Relaxed structures from a DFT study of the D022 Al3Nb(112) / 7.3 Cl atoms per nm² / D022 Al3Nb(112) junction

They can include metastable forms and reference structures, such as a clean host or a free molecule. Learned potentials proposed many of the starting structures, and made any amorphous part.

One of the parted halves (Al45Cl3Nb15), relaxed in r2SCAN with the first 24 atoms held:
63
Lattice="7.4268 0 0 -2.9747 11.1157 0 0 0 37" pbc="T T F"
Al 1.241 0.658 6.5
Nb 5.944 1.584 6.5
Al 3.221 2.51 6.5
Al 0.497 3.437 6.5
Al 5.201 4.363 6.5
Nb 2.477 5.289 6.5
Al -0.246 6.216 6.5
Al 4.457 7.142 6.5
Al 1.734 8.068 6.5
Nb -0.99 8.995 6.5
Al 3.713 9.921 6.5
Al 0.99 10.847 6.5
Al 6.934 0.526 8.792
Al 4.211 1.453 8.792
Nb 1.487 2.379 8.792
Al 6.191 3.305 8.792
Al 3.467 4.231 8.792
Al 0.744 5.158 8.792
Nb 5.447 6.084 8.792
Al 2.723 7.01 8.792
Al 0 7.937 8.792
Al 4.703 8.863 8.792
Nb 1.98 9.789 8.792
Al -0.744 10.716 8.792
Al 5.194 0.408 11.095
Al 2.461 1.338 11.109
Al -0.259 2.261 11.084
Nb 4.445 3.185 11.083
Al 1.726 4.113 11.095
Al -1.006 5.043 11.109
Al 3.7 5.967 11.084
Nb 0.978 6.891 11.083
Al -1.741 7.819 11.095
Al 2.954 8.748 11.109
Al 0.233 9.672 11.084
Nb -2.489 10.596 11.083
Nb 3.453 0.283 13.443
Al 0.703 1.224 13.372
Al 5.419 2.152 13.376
Al 2.712 3.054 13.391
Nb -0.014 3.988 13.444
Al 4.663 4.93 13.372
Al 1.951 5.857 13.376
Al -0.755 6.76 13.391
Nb 3.946 7.693 13.444
Al 1.196 8.635 13.372
Al -1.516 9.563 13.377
Al 3.204 10.464 13.391
Al 1.668 0.195 15.636
Nb 6.423 1.132 15.593
Al 5.627 3.9 15.636
Nb 2.955 4.837 15.593
Al 2.16 7.606 15.636
Nb -0.512 8.542 15.593
Al 3.732 2.066 15.687
Al 0.264 5.771 15.688
Al 4.223 9.477 15.688
Al 1.099 2.913 15.879
Al 5.058 6.619 15.879
Al 1.59 10.324 15.879
Cl -0.564 2.688 17.651
Cl 3.394 6.392 17.652
Cl -0.075 10.097 17.653

One of the parted halves (Al45Cl3Nb15), relaxed in r2SCAN with the first 24 atoms held:
63
Lattice="7.4268 0 0 -2.9747 11.1157 0 0 0 37" pbc="T T F"
Al 6.933 0.529 27.433
Al 4.209 1.456 27.433
Nb 1.486 2.382 27.433
Al 6.189 3.308 27.433
Al 3.465 4.235 27.433
Al 0.742 5.161 27.433
Nb 5.445 6.087 27.433
Al 2.722 7.014 27.433
Al -0.002 7.94 27.433
Al 4.702 8.866 27.433
Nb 1.978 9.793 27.433
Al -0.745 10.719 27.433
Al 1.239 0.661 29.724
Nb 5.943 1.587 29.724
Al 3.219 2.514 29.724
Al 0.496 3.44 29.724
Al 5.199 4.366 29.724
Nb 2.476 5.293 29.724
Al -0.248 6.219 29.724
Al 4.455 7.145 29.724
Al 1.732 8.071 29.724
Nb -0.992 8.998 29.724
Al 3.712 9.924 29.724
Al 0.988 10.85 29.724
Cl 4.776 0.746 18.573
Cl 1.307 4.453 18.574
Cl -2.166 8.163 18.576
Al 0.977 2.805 20.348
Al 4.936 6.51 20.349
Al 1.469 10.215 20.347
Al 1.647 0.121 20.537
Al 5.606 3.826 20.537
Al 2.139 7.532 20.538
Nb 6.361 1.078 20.632
Al 3.652 2.057 20.586
Nb 2.893 4.784 20.632
Al 0.185 5.762 20.585
Nb -0.574 8.489 20.632
Al 4.144 9.466 20.584
Nb 3.446 0.281 22.781
Al 0.729 1.204 22.834
Al 5.409 2.149 22.848
Nb -0.022 3.986 22.781
Al 4.689 4.91 22.834
Al 1.942 5.855 22.848
Nb 3.938 7.691 22.781
Al 1.222 8.615 22.834
Al -1.525 9.56 22.848
Al 2.689 3.087 22.853
Al -0.778 6.792 22.853
Al 3.181 10.497 22.852
Al 5.186 0.411 25.14
Al 2.459 1.341 25.115
Al -0.262 2.259 25.129
Nb 4.444 3.189 25.141
Al 1.718 4.117 25.141
Al -1.008 5.046 25.115
Al 3.698 5.964 25.129
Nb 0.977 6.894 25.141
Al -1.749 7.822 25.14
Al 2.952 8.751 25.115
Al 0.231 9.669 25.129
Nb -2.49 10.6 25.141

One of the parted halves (Al45Cl2Nb15), relaxed in r2SCAN with the first 24 atoms held:
62
Lattice="7.4268 0 0 -2.9747 11.1157 0 0 0 37" pbc="T T F"
Al 1.241 0.658 6.5
Nb 5.944 1.584 6.5
Al 3.221 2.51 6.5
Al 0.497 3.437 6.5
Al 5.201 4.363 6.5
Nb 2.477 5.289 6.5
Al -0.246 6.216 6.5
Al 4.457 7.142 6.5
Al 1.734 8.068 6.5
Nb -0.99 8.995 6.5
Al 3.713 9.921 6.5
Al 0.99 10.847 6.5
Al 6.934 0.526 8.792
Al 4.211 1.453 8.792
Nb 1.487 2.379 8.792
Al 6.191 3.305 8.792
Al 3.467 4.231 8.792
Al 0.744 5.158 8.792
Nb 5.447 6.084 8.792
Al 2.723 7.01 8.792
Al 0 7.937 8.792
Al 4.703 8.863 8.792
Nb 1.98 9.789 8.792
Al -0.744 10.716 8.792
Al 5.187 0.413 11.076
Al 2.461 1.34 11.101
Al -0.258 2.255 11.097
Nb 4.447 3.19 11.082
Al 1.724 4.112 11.093
Al -1.008 5.044 11.105
Al 3.698 5.968 11.085
Nb 0.975 6.889 11.089
Al -1.74 7.817 11.1
Al 2.956 8.743 11.11
Al 0.236 9.664 11.092
Nb -2.487 10.595 11.083
Al 3.181 10.49 13.339
Nb 3.452 0.278 13.387
Al 0.724 1.202 13.411
Al 5.405 2.142 13.378
Al 2.707 3.068 13.394
Nb -0.032 3.97 13.434
Al 4.666 4.927 13.373
Al 1.947 5.85 13.366
Al -0.768 6.774 13.421
Al 1.227 8.626 13.406
Al -1.496 9.564 13.381
Nb 3.957 7.712 13.463
Nb 6.379 1.109 15.61
Al 5.601 3.874 15.65
Nb 2.944 4.802 15.568
Al 0.285 5.705 15.643
Al 4.137 9.541 15.592
Al 1.713 0.106 15.7
Al 3.727 2.014 15.694
Al 2.176 7.534 15.675
Nb -0.558 8.515 15.661
Al 1.102 2.84 15.813
Al 4.98 6.529 15.901
Al 1.44 10.355 15.901
Cl -0.558 2.683 17.629
Cl -1.972 7.973 17.745

One of the parted halves (Al45Cl4Nb15), relaxed in r2SCAN with the first 24 atoms held:
64
Lattice="7.4268 0 0 -2.9747 11.1157 0 0 0 37" pbc="T T F"
Al 6.933 0.529 27.433
Al 4.209 1.456 27.433
Nb 1.486 2.382 27.433
Al 6.189 3.308 27.433
Al 3.465 4.235 27.433
Al 0.742 5.161 27.433
Nb 5.445 6.087 27.433
Al 2.722 7.014 27.433
Al -0.002 7.94 27.433
Al 4.702 8.866 27.433
Nb 1.978 9.793 27.433
Al -0.745 10.719 27.433
Al 1.239 0.661 29.724
Nb 5.943 1.587 29.724
Al 3.219 2.514 29.724
Al 0.496 3.44 29.724
Al 5.199 4.366 29.724
Nb 2.476 5.293 29.724
Al -0.248 6.219 29.724
Al 4.455 7.145 29.724
Al 1.732 8.071 29.724
Nb -0.992 8.998 29.724
Al 3.712 9.924 29.724
Al 0.988 10.85 29.724
Cl 6.236 1.108 18.131
Cl 1.343 4.376 18.572
Cl 5.138 8.058 18.573
Cl 0.146 10.175 18.591
Al 1.03 2.838 20.375
Al 4.958 6.511 20.372
Al 1.578 10.208 20.438
Nb 6.384 1.108 20.52
Nb -0.58 8.525 20.528
Al 1.633 0.185 20.584
Al 3.685 2.045 20.616
Al 5.605 3.865 20.563
Nb 2.919 4.794 20.647
Al 0.212 5.777 20.577
Al 2.195 7.512 20.564
Al 4.159 9.467 20.574
Nb 3.443 0.267 22.777
Al 2.693 3.086 22.845
Nb -0.015 3.991 22.778
Nb 3.957 7.697 22.795
Al 1.228 8.609 22.827
Al -1.508 9.542 22.82
Al 0.715 1.221 22.857
Al 5.409 2.149 22.851
Al 4.691 4.907 22.855
Al 1.962 5.856 22.86
Al -0.765 6.773 22.855
Al 3.2 10.483 22.862
Al 5.188 0.411 25.14
Al 2.463 1.338 25.122
Al -0.263 2.263 25.138
Nb 4.443 3.188 25.143
Al 1.721 4.114 25.14
Al -1.002 5.04 25.124
Al 3.703 5.964 25.14
Nb 0.978 6.897 25.135
Al -1.742 7.821 25.135
Al 2.96 8.745 25.127
Al 0.233 9.668 25.125
Nb -2.488 10.599 25.128

One of the parted halves (Al45Cl4Nb15), relaxed in r2SCAN with the first 24 atoms held:
64
Lattice="7.4268 0 0 -2.9747 11.1157 0 0 0 37" pbc="T T F"
Al 1.241 0.658 6.5
Nb 5.944 1.584 6.5
Al 3.221 2.51 6.5
Al 0.497 3.437 6.5
Al 5.201 4.363 6.5
Nb 2.477 5.289 6.5
Al -0.246 6.216 6.5
Al 4.457 7.142 6.5
Al 1.734 8.068 6.5
Nb -0.99 8.995 6.5
Al 3.713 9.921 6.5
Al 0.99 10.847 6.5
Al 6.934 0.526 8.792
Al 4.211 1.453 8.792
Nb 1.487 2.379 8.792
Al 6.191 3.305 8.792
Al 3.467 4.231 8.792
Al 0.744 5.158 8.792
Nb 5.447 6.084 8.792
Al 2.723 7.01 8.792
Al 0 7.937 8.792
Al 4.703 8.863 8.792
Nb 1.98 9.789 8.792
Al -0.744 10.716 8.792
Al 5.193 0.407 11.102
Al 2.47 1.328 11.107
Al -0.257 2.255 11.094
Nb 4.451 3.18 11.088
Al 1.726 4.112 11.076
Al -1.003 5.039 11.098
Al 3.705 5.965 11.078
Nb 0.977 6.896 11.085
Al -1.739 7.82 11.092
Al 2.959 8.746 11.093
Al 0.234 9.67 11.088
Nb -2.491 10.598 11.096
Al 2.707 3.074 13.347
Al 1.948 5.85 13.35
Al 0.73 1.213 13.39
Al 5.439 2.141 13.412
Nb -0.021 3.98 13.425
Al 4.666 4.923 13.359
Al -0.761 6.763 13.387
Nb 3.95 7.691 13.424
Al 1.218 8.62 13.372
Al -1.505 9.557 13.383
Al 3.212 10.463 13.394
Nb 3.469 0.282 13.47
Nb 2.938 4.829 15.544
Al 1.673 0.172 15.648
Al 3.65 2.137 15.636
Al 5.617 3.908 15.64
Al 0.277 5.736 15.645
Al 4.234 9.434 15.639
Nb 6.391 1.132 15.727
Al 2.193 7.562 15.659
Nb -0.525 8.522 15.736
Al 1.079 2.923 15.837
Al 5.042 6.563 15.829
Al 1.597 10.21 15.817
Cl -0.508 2.87 17.626
Cl 3.425 6.42 17.627
Cl 4.815 0.431 17.692
Cl -0.464 8.605 18.115

One of the parted halves (Al45Cl2Nb15), relaxed in r2SCAN with the first 24 atoms held:
62
Lattice="7.4268 0 0 -2.9747 11.1157 0 0 0 37" pbc="T T F"
Al 6.933 0.529 27.433
Al 4.209 1.456 27.433
Nb 1.486 2.382 27.433
Al 6.189 3.308 27.433
Al 3.465 4.235 27.433
Al 0.742 5.161 27.433
Nb 5.445 6.087 27.433
Al 2.722 7.014 27.433
Al -0.002 7.94 27.433
Al 4.702 8.866 27.433
Nb 1.978 9.793 27.433
Al -0.745 10.719 27.433
Al 1.239 0.661 29.724
Nb 5.943 1.587 29.724
Al 3.219 2.514 29.724
Al 0.496 3.44 29.724
Al 5.199 4.366 29.724
Nb 2.476 5.293 29.724
Al -0.248 6.219 29.724
Al 4.455 7.145 29.724
Al 1.732 8.071 29.724
Nb -0.992 8.998 29.724
Al 3.712 9.924 29.724
Al 0.988 10.85 29.724
Cl -2.079 8.059 18.544
Cl 4.771 0.778 18.57
Al 0.948 2.912 20.348
Al 1.483 10.213 20.338
Al 4.987 6.493 20.38
Al 1.647 0.127 20.536
Al 5.655 3.82 20.526
Al 2.157 7.515 20.539
Nb 6.371 1.097 20.6
Al 3.654 2.097 20.577
Al 0.276 5.683 20.563
Nb -0.566 8.496 20.596
Al 4.147 9.473 20.613
Nb 2.911 4.788 20.66
Nb 3.451 0.288 22.755
Al 0.73 1.22 22.825
Al 5.411 2.156 22.839
Nb -0.033 3.978 22.848
Al 4.674 4.906 22.832
Al -0.773 6.771 22.812
Nb 3.946 7.699 22.783
Al 1.229 8.616 22.826
Al -1.509 9.554 22.845
Al 2.679 3.092 22.86
Al 1.936 5.853 22.861
Al 3.189 10.501 22.856
Al 5.186 0.412 25.139
Al 2.461 1.337 25.11
Al -0.262 2.257 25.131
Nb 4.444 3.185 25.144
Al 1.718 4.117 25.147
Al -1.011 5.049 25.127
Al 3.699 5.966 25.131
Nb 0.975 6.901 25.14
Al -1.745 7.82 25.127
Al 2.953 8.749 25.12
Al 0.231 9.669 25.127
Nb -2.49 10.597 25.137

One of the parted halves (Al45Cl3Nb15), relaxed in r2SCAN with the first 24 atoms held:
63
Lattice="7.4268 0 0 -2.9747 11.1157 0 0 0 37" pbc="T T F"
Al 1.241 0.658 6.5
Nb 5.944 1.584 6.5
Al 3.221 2.51 6.5
Al 0.497 3.437 6.5
Al 5.201 4.363 6.5
Nb 2.477 5.289 6.5
Al -0.246 6.216 6.5
Al 4.457 7.142 6.5
Al 1.734 8.068 6.5
Nb -0.99 8.995 6.5
Al 3.713 9.921 6.5
Al 0.99 10.847 6.5
Al 6.934 0.526 8.792
Al 4.211 1.453 8.792
Nb 1.487 2.379 8.792
Al 6.191 3.305 8.792
Al 3.467 4.231 8.792
Al 0.744 5.158 8.792
Nb 5.447 6.084 8.792
Al 2.723 7.01 8.792
Al 0 7.937 8.792
Al 4.703 8.863 8.792
Nb 1.98 9.789 8.792
Al -0.744 10.716 8.792
Al 5.193 0.408 11.095
Al 2.461 1.338 11.109
Al -0.259 2.261 11.084
Nb 4.445 3.185 11.083
Al 1.726 4.113 11.095
Al -1.006 5.043 11.109
Al 3.7 5.967 11.084
Nb 0.978 6.89 11.084
Al -1.741 7.819 11.095
Al 2.954 8.748 11.109
Al 0.233 9.672 11.084
Nb -2.489 10.596 11.083
Nb 3.453 0.282 13.443
Al 0.703 1.225 13.373
Al 5.417 2.151 13.376
Al 2.711 3.054 13.392
Nb -0.015 3.987 13.444
Al 4.662 4.929 13.371
Al 1.95 5.857 13.377
Al -0.756 6.759 13.391
Nb 3.944 7.693 13.443
Al 1.195 8.635 13.372
Al -1.517 9.563 13.377
Al 3.204 10.464 13.391
Al 1.668 0.194 15.637
Nb 6.422 1.131 15.593
Al 5.625 3.899 15.636
Nb 2.954 4.836 15.593
Al 2.158 7.604 15.637
Nb -0.512 8.54 15.593
Al 3.73 2.064 15.689
Al 0.262 5.77 15.689
Al 4.223 9.475 15.689
Al 1.097 2.912 15.881
Al 5.056 6.618 15.877
Al 1.589 10.324 15.878
Cl -0.563 2.681 17.655
Cl 3.39 6.393 17.651
Cl -0.077 10.099 17.65

One of the parted halves (Al45Cl3Nb15), relaxed in r2SCAN with the first 24 atoms held:
63
Lattice="7.4268 0 0 -2.9747 11.1157 0 0 0 37" pbc="T T F"
Al 6.933 0.529 27.433
Al 4.209 1.456 27.433
Nb 1.486 2.382 27.433
Al 6.189 3.308 27.433
Al 3.465 4.235 27.433
Al 0.742 5.161 27.433
Nb 5.445 6.087 27.433
Al 2.722 7.014 27.433
Al -0.002 7.94 27.433
Al 4.702 8.866 27.433
Nb 1.978 9.793 27.433
Al -0.745 10.719 27.433
Al 1.239 0.661 29.724
Nb 5.943 1.587 29.724
Al 3.219 2.514 29.724
Al 0.496 3.44 29.724
Al 5.199 4.366 29.724
Nb 2.476 5.293 29.724
Al -0.248 6.219 29.724
Al 4.455 7.145 29.724
Al 1.732 8.071 29.724
Nb -0.992 8.998 29.724
Al 3.712 9.924 29.724
Al 0.988 10.85 29.724
Cl 4.777 0.746 18.573
Cl 1.309 4.451 18.573
Cl -2.158 8.156 18.572
Al 0.977 2.804 20.347
Al 4.936 6.51 20.346
Al 1.47 10.215 20.347
Al 1.647 0.12 20.537
Al 5.607 3.826 20.537
Al 2.14 7.531 20.537
Nb 6.361 1.078 20.632
Al 3.652 2.057 20.587
Nb 2.894 4.783 20.632
Al 0.185 5.762 20.586
Nb -0.573 8.489 20.632
Al 4.145 9.467 20.587
Nb 3.446 0.28 22.781
Al 0.73 1.204 22.833
Al 5.409 2.149 22.848
Nb -0.021 3.985 22.781
Al 4.689 4.909 22.833
Al 1.942 5.854 22.848
Nb 3.939 7.691 22.781
Al 1.222 8.614 22.833
Al -1.525 9.559 22.848
Al 2.689 3.086 22.853
Al -0.779 6.792 22.853
Al 3.181 10.497 22.853
Al 5.186 0.411 25.141
Al 2.459 1.341 25.115
Al -0.262 2.259 25.129
Nb 4.444 3.189 25.141
Al 1.718 4.116 25.141
Al -1.008 5.046 25.115
Al 3.698 5.964 25.129
Nb 0.977 6.894 25.141
Al -1.749 7.822 25.141
Al 2.951 8.751 25.115
Al 0.231 9.669 25.129
Nb -2.49 10.599 25.141

One of the parted halves (Al45Cl2Nb15), relaxed in r2SCAN with the first 24 atoms held:
62
Lattice="7.4268 0 0 -2.9747 11.1157 0 0 0 37" pbc="T T F"
Al 1.241 0.658 6.5
Nb 5.944 1.584 6.5
Al 3.221 2.51 6.5
Al 0.497 3.437 6.5
Al 5.201 4.363 6.5
Nb 2.477 5.289 6.5
Al -0.246 6.216 6.5
Al 4.457 7.142 6.5
Al 1.734 8.068 6.5
Nb -0.99 8.995 6.5
Al 3.713 9.921 6.5
Al 0.99 10.847 6.5
Al 6.934 0.526 8.792
Al 4.211 1.453 8.792
Nb 1.487 2.379 8.792
Al 6.191 3.305 8.792
Al 3.467 4.231 8.792
Al 0.744 5.158 8.792
Nb 5.447 6.084 8.792
Al 2.723 7.01 8.792
Al 0 7.937 8.792
Al 4.703 8.863 8.792
Nb 1.98 9.789 8.792
Al -0.744 10.716 8.792
Al 5.193 0.407 11.095
Al 2.461 1.337 11.111
Al -0.259 2.262 11.079
Nb 4.444 3.186 11.083
Al 1.726 4.115 11.092
Al -1.004 5.043 11.098
Al 3.704 5.961 11.096
Nb 0.982 6.896 11.084
Al -1.74 7.818 11.097
Al 2.956 8.75 11.109
Al 0.23 9.675 11.083
Nb -2.489 10.592 11.085
Al 0.7 1.232 13.37
Al 5.42 2.159 13.367
Al 2.697 3.056 13.394
Nb -0.002 3.996 13.382
Al 4.685 4.912 13.409
Al 1.961 5.846 13.377
Al -0.746 6.752 13.388
Nb 3.944 7.685 13.449
Al 1.194 8.643 13.365
Al -1.521 9.556 13.383
Al 3.202 10.485 13.404
Nb 3.438 0.286 13.455
Nb 6.422 1.121 15.575
Nb 2.936 4.83 15.646
Al 2.135 7.591 15.604
Nb -0.507 8.53 15.599
Al 1.645 0.198 15.652
Al 3.751 2.069 15.669
Al 5.71 3.824 15.662
Al 0.263 5.734 15.704
Al 4.237 9.445 15.691
Al 1.006 2.946 15.881
Al 5.077 6.582 15.856
Al 1.586 10.305 15.859
Cl -0.097 10.134 17.638
Cl 3.469 6.301 17.679

One of the parted halves (Al45Cl4Nb15), relaxed in r2SCAN with the first 24 atoms held:
64
Lattice="7.4268 0 0 -2.9747 11.1157 0 0 0 37" pbc="T T F"
Al 6.933 0.529 27.433
Al 4.209 1.456 27.433
Nb 1.486 2.382 27.433
Al 6.189 3.308 27.433
Al 3.465 4.235 27.433
Al 0.742 5.161 27.433
Nb 5.445 6.087 27.433
Al 2.722 7.014 27.433
Al -0.002 7.94 27.433
Al 4.702 8.866 27.433
Nb 1.978 9.793 27.433
Al -0.745 10.719 27.433
Al 1.239 0.661 29.724
Nb 5.943 1.587 29.724
Al 3.219 2.514 29.724
Al 0.496 3.44 29.724
Al 5.199 4.366 29.724
Nb 2.476 5.293 29.724
Al -0.248 6.219 29.724
Al 4.455 7.145 29.724
Al 1.732 8.071 29.724
Nb -0.992 8.998 29.724
Al 3.712 9.924 29.724
Al 0.988 10.85 29.724
Cl 6.232 1.101 18.132
Cl 1.343 4.373 18.573
Cl 5.138 8.059 18.575
Cl 0.144 10.176 18.593
Al 1.029 2.837 20.375
Al 4.958 6.509 20.373
Al 1.578 10.206 20.439
Nb 6.384 1.107 20.52
Nb -0.58 8.525 20.528
Al 1.633 0.185 20.583
Al 3.684 2.044 20.616
Al 5.604 3.864 20.563
Nb 2.918 4.793 20.647
Al 0.211 5.775 20.577
Al 2.194 7.511 20.564
Al 4.159 9.467 20.574
Nb 3.443 0.267 22.777
Al 2.693 3.086 22.846
Nb -0.015 3.991 22.779
Nb 3.957 7.697 22.795
Al 1.228 8.609 22.827
Al -1.508 9.542 22.82
Al 0.716 1.221 22.857
Al 5.409 2.148 22.851
Al 4.691 4.907 22.855
Al 1.962 5.856 22.86
Al -0.765 6.773 22.854
Al 3.2 10.483 22.862
Al 5.189 0.411 25.14
Al 2.464 1.337 25.122
Al -0.263 2.263 25.138
Nb 4.442 3.188 25.143
Al 1.721 4.114 25.14
Al -1.002 5.04 25.124
Al 3.703 5.964 25.14
Nb 0.978 6.897 25.135
Al -1.742 7.822 25.135
Al 2.96 8.745 25.127
Al 0.233 9.668 25.124
Nb -2.488 10.599 25.128

One of the parted halves (Al45Cl4Nb15), relaxed in r2SCAN with the first 24 atoms held:
64
Lattice="7.4268 0 0 -2.9747 11.1157 0 0 0 37" pbc="T T F"
Al 1.241 0.658 6.5
Nb 5.944 1.584 6.5
Al 3.221 2.51 6.5
Al 0.497 3.437 6.5
Al 5.201 4.363 6.5
Nb 2.477 5.289 6.5
Al -0.246 6.216 6.5
Al 4.457 7.142 6.5
Al 1.734 8.068 6.5
Nb -0.99 8.995 6.5
Al 3.713 9.921 6.5
Al 0.99 10.847 6.5
Al 6.934 0.526 8.792
Al 4.211 1.453 8.792
Nb 1.487 2.379 8.792
Al 6.191 3.305 8.792
Al 3.467 4.231 8.792
Al 0.744 5.158 8.792
Nb 5.447 6.084 8.792
Al 2.723 7.01 8.792
Al 0 7.937 8.792
Al 4.703 8.863 8.792
Nb 1.98 9.789 8.792
Al -0.744 10.716 8.792
Al 5.191 0.411 11.087
Al 2.465 1.339 11.098
Al -0.26 2.256 11.106
Nb 4.448 3.185 11.096
Al 1.719 4.113 11.09
Al -1.003 5.035 11.121
Al 3.697 5.964 11.087
Nb 0.978 6.884 11.083
Al -1.741 7.811 11.085
Al 2.958 8.744 11.096
Al 0.235 9.665 11.076
Nb -2.488 10.604 11.081
Al -1.5 9.552 13.341
Nb 3.462 0.28 13.412
Al 0.736 1.203 13.4
Al 5.422 2.131 13.411
Al 2.71 3.079 13.368
Al 4.674 4.93 13.369
Al 1.93 5.855 13.391
Al -0.774 6.771 13.401
Nb 3.947 7.701 13.428
Al 1.215 8.611 13.352
Al 3.197 10.479 13.363
Nb -0.022 3.963 13.5
Al 1.718 0.043 15.609
Al 5.533 3.91 15.629
Nb 2.9 4.79 15.591
Al 2.151 7.564 15.623
Nb -0.562 8.483 15.564
Al 4.161 9.471 15.622
Nb 6.356 1.082 15.708
Al 3.667 2.055 15.673
Al 0.196 5.752 15.742
Al 1.087 2.734 15.82
Al 1.493 10.195 15.818
Al 4.92 6.55 15.904
Cl 4.572 0.663 17.617
Cl 1.403 5.142 17.708
Cl -2.064 8.034 17.698
Cl -0.031 2.208 17.78

One of the parted halves (Al45Cl2Nb15), relaxed in r2SCAN with the first 24 atoms held:
62
Lattice="7.4268 0 0 -2.9747 11.1157 0 0 0 37" pbc="T T F"
Al 6.933 0.529 27.433
Al 4.209 1.456 27.433
Nb 1.486 2.382 27.433
Al 6.189 3.308 27.433
Al 3.465 4.235 27.433
Al 0.742 5.161 27.433
Nb 5.445 6.087 27.433
Al 2.722 7.014 27.433
Al -0.002 7.94 27.433
Al 4.702 8.866 27.433
Nb 1.978 9.793 27.433
Al -0.745 10.719 27.433
Al 1.239 0.661 29.724
Nb 5.943 1.587 29.724
Al 3.219 2.514 29.724
Al 0.496 3.44 29.724
Al 5.199 4.366 29.724
Nb 2.476 5.293 29.724
Al -0.248 6.219 29.724
Al 4.455 7.145 29.724
Al 1.732 8.071 29.724
Nb -0.992 8.998 29.724
Al 3.712 9.924 29.724
Al 0.988 10.85 29.724
Cl 4.952 0.573 18.482
Cl 3.395 6.402 18.598
Al 0.947 2.95 20.323
Al 1.513 10.239 20.322
Al 5.062 6.55 20.415
Al 1.683 0.129 20.549
Al 5.673 3.818 20.525
Al 0.26 5.725 20.53
Nb 6.375 1.11 20.564
Al 3.644 2.137 20.632
Nb 2.911 4.82 20.615
Al 2.135 7.584 20.571
Al 4.245 9.416 20.582
Nb -0.523 8.513 20.656
Nb 3.464 0.307 22.761
Al 0.734 1.22 22.819
Al 5.437 2.16 22.843
Nb -0.016 3.989 22.837
Al 4.682 4.913 22.815
Al 1.936 5.853 22.846
Al -0.761 6.779 22.831
Nb 3.927 7.681 22.791
Al 3.191 10.484 22.803
Al 2.687 3.084 22.885
Al 1.199 8.636 22.851
Al -1.52 9.56 22.858
Al 5.194 0.41 25.124
Al 2.463 1.336 25.115
Al -0.258 2.258 25.132
Nb 4.446 3.188 25.142
Al 1.719 4.122 25.148
Al -1.007 5.049 25.124
Al 3.7 5.964 25.127
Nb 0.978 6.899 25.142
Al -1.745 7.821 25.132
Al 2.951 8.753 25.12
Al 0.23 9.677 25.139
Nb -2.493 10.599 25.135

One of the parted halves (Al45Cl3Nb15, net moment 2.2 μB), relaxed in r2SCAN with the first 24 atoms held:
63
Lattice="7.4268 0 0 -2.9747 11.1157 0 0 0 37" pbc="T T F"
Al 1.241 0.658 6.5
Nb 5.944 1.584 6.5
Al 3.221 2.51 6.5
Al 0.497 3.437 6.5
Al 5.201 4.363 6.5
Nb 2.477 5.289 6.5
Al -0.246 6.216 6.5
Al 4.457 7.142 6.5
Al 1.734 8.068 6.5
Nb -0.99 8.995 6.5
Al 3.713 9.921 6.5
Al 0.99 10.847 6.5
Al 6.934 0.526 8.792
Al 4.211 1.453 8.792
Nb 1.487 2.379 8.792
Al 6.191 3.305 8.792
Al 3.467 4.231 8.792
Al 0.744 5.158 8.792
Nb 5.447 6.084 8.792
Al 2.723 7.01 8.792
Al 0 7.937 8.792
Al 4.703 8.863 8.792
Nb 1.98 9.789 8.792
Al -0.744 10.716 8.792
Al 5.193 0.409 11.095
Al 2.461 1.337 11.107
Al -0.26 2.26 11.086
Nb 4.445 3.185 11.083
Al 1.726 4.114 11.095
Al -1.006 5.043 11.108
Al 3.7 5.966 11.086
Nb 0.978 6.89 11.083
Al -1.741 7.819 11.094
Al 2.953 8.748 11.108
Al 0.232 9.671 11.085
Nb -2.49 10.595 11.083
Nb 3.451 0.283 13.443
Al 0.706 1.224 13.374
Al 5.417 2.152 13.378
Al 2.709 3.054 13.388
Nb -0.016 3.987 13.444
Al 4.665 4.928 13.374
Al 1.95 5.859 13.378
Al -0.759 6.76 13.387
Nb 3.944 7.693 13.443
Al 1.198 8.634 13.373
Al -1.518 9.564 13.378
Al 3.202 10.465 13.387
Al 1.666 0.19 15.65
Nb 6.42 1.13 15.592
Al 5.625 3.895 15.649
Nb 2.953 4.836 15.593
Al 2.157 7.6 15.649
Nb -0.515 8.541 15.592
Al 3.731 2.067 15.682
Al 0.264 5.772 15.68
Al 4.223 9.478 15.682
Al 1.095 2.911 15.877
Al 5.055 6.616 15.877
Al 1.588 10.321 15.874
Cl -0.593 2.727 17.643
Cl 3.366 6.432 17.644
Cl -0.104 10.14 17.642

One of the parted halves (Al45Cl3Nb15, net moment 2.2 μB), relaxed in r2SCAN with the first 24 atoms held:
63
Lattice="7.4268 0 0 -2.9747 11.1157 0 0 0 37" pbc="T T F"
Al 6.933 0.529 27.433
Al 4.209 1.456 27.433
Nb 1.486 2.382 27.433
Al 6.189 3.308 27.433
Al 3.465 4.235 27.433
Al 0.742 5.161 27.433
Nb 5.445 6.087 27.433
Al 2.722 7.014 27.433
Al -0.002 7.94 27.433
Al 4.702 8.866 27.433
Nb 1.978 9.793 27.433
Al -0.745 10.719 27.433
Al 1.239 0.661 29.724
Nb 5.943 1.587 29.724
Al 3.219 2.514 29.724
Al 0.496 3.44 29.724
Al 5.199 4.366 29.724
Nb 2.476 5.293 29.724
Al -0.248 6.219 29.724
Al 4.455 7.145 29.724
Al 1.732 8.071 29.724
Nb -0.992 8.998 29.724
Al 3.712 9.924 29.724
Al 0.988 10.85 29.724
Cl 4.731 0.779 18.584
Cl 1.264 4.485 18.583
Cl 5.228 8.188 18.583
Al 4.937 6.509 20.349
Al 0.979 2.804 20.351
Al 1.471 10.214 20.351
Al 1.644 0.118 20.545
Al 5.604 3.824 20.545
Al 2.137 7.528 20.543
Nb 6.36 1.079 20.632
Al 3.655 2.054 20.571
Nb 2.893 4.783 20.633
Al 0.187 5.76 20.572
Nb -0.574 8.489 20.632
Al 4.147 9.465 20.572
Nb 3.444 0.281 22.781
Al 0.727 1.205 22.837
Al 5.407 2.148 22.846
Nb -0.023 3.986 22.781
Al 4.687 4.91 22.838
Al 1.94 5.853 22.846
Nb 3.936 7.691 22.781
Al 1.219 8.616 22.837
Al -1.527 9.559 22.846
Al 2.688 3.082 22.851
Al -0.78 6.788 22.851
Al 3.18 10.493 22.851
Al 5.186 0.411 25.138
Al 2.46 1.34 25.117
Al -0.263 2.258 25.13
Nb 4.444 3.188 25.142
Al 1.719 4.116 25.138
Al -1.008 5.045 25.117
Al 3.697 5.964 25.13
Nb 0.976 6.893 25.142
Al -1.748 7.821 25.138
Al 2.952 8.75 25.117
Al 0.23 9.669 25.13
Nb -2.491 10.599 25.142
